Relaxed structures: C2/m BiSe2(100) on F-43m InP(110)

1 cell of BiSe2(100) on 2 of InP(110), with [010] along [1-10]; the film is strained by +0.0% and −3.0% in the plane and +1.0% along its normal. The learned potential PET-MAD placed the film on the substrate, for up to three pairs of terminations. DFT then relaxed up to 6 Å on each side of the interface, with the rest of the substrate held and the rest of the film rigid, and the same atoms of each slab alone.

The strained slab of C2/m BiSe2(100) alone (16 Bi and 32 Se atoms), relaxed in r2SCAN+rVV10:
48
Lattice="4.162 0 0 0 11.772 0 0 0 40.32" pbc="T T F"
Se 2.591 7.165 6.763
Bi 2.309 9.382 8.183
Bi 1.222 3.285 8.343
Se 3.302 1.471 8.375
Se 3.459 5.817 8.498
Se 0.143 8.473 9.855
Se 0.79 10.656 10.772
Se 0.731 3.835 10.999
Bi 2.674 5.738 11.73
Se 2.761 1.118 12.391
Bi 2.816 10.212 12.937
Se 0.735 7.431 13.116
Se 2.816 4.502 14.133
Bi 0.734 1.728 14.319
Se 0.736 10.856 14.891
Bi 0.733 6.092 15.505
Se 2.817 8.11 15.854
Se 2.818 1.478 16.482
Se 2.815 3.615 17.497
Se 2.814 8.762 18.118
Bi 0.734 10.776 18.466
Se 0.735 6.02 19.088
Bi 0.735 3.376 19.661
Se 2.816 0.595 19.841
Se 0.735 9.437 20.858
Bi 2.815 6.664 21.043
Se 2.817 4.02 21.615
Bi 2.814 11.028 22.23
Se 0.736 1.273 22.578
Se 0.737 6.414 23.206
Se 0.734 8.551 24.221
Se 0.733 1.925 24.842
Bi 2.815 3.94 25.191
Se 2.816 10.956 25.813
Bi 2.816 8.311 26.386
Se 0.735 5.53 26.566
Se 2.816 2.601 27.583
Bi 0.734 11.599 27.768
Se 0.699 8.924 28.311
Bi 0.754 4.276 29.041
Se 2.829 6.256 29.434
Se 2.83 11.248 29.896
Se 2.238 1.61 30.921
Se 2.829 7.251 31.595
Bi 0.754 9.371 31.737
Se 1.065 4.087 32.336
Bi 0.195 1.736 32.801
Se 2.824 9.97 33.525
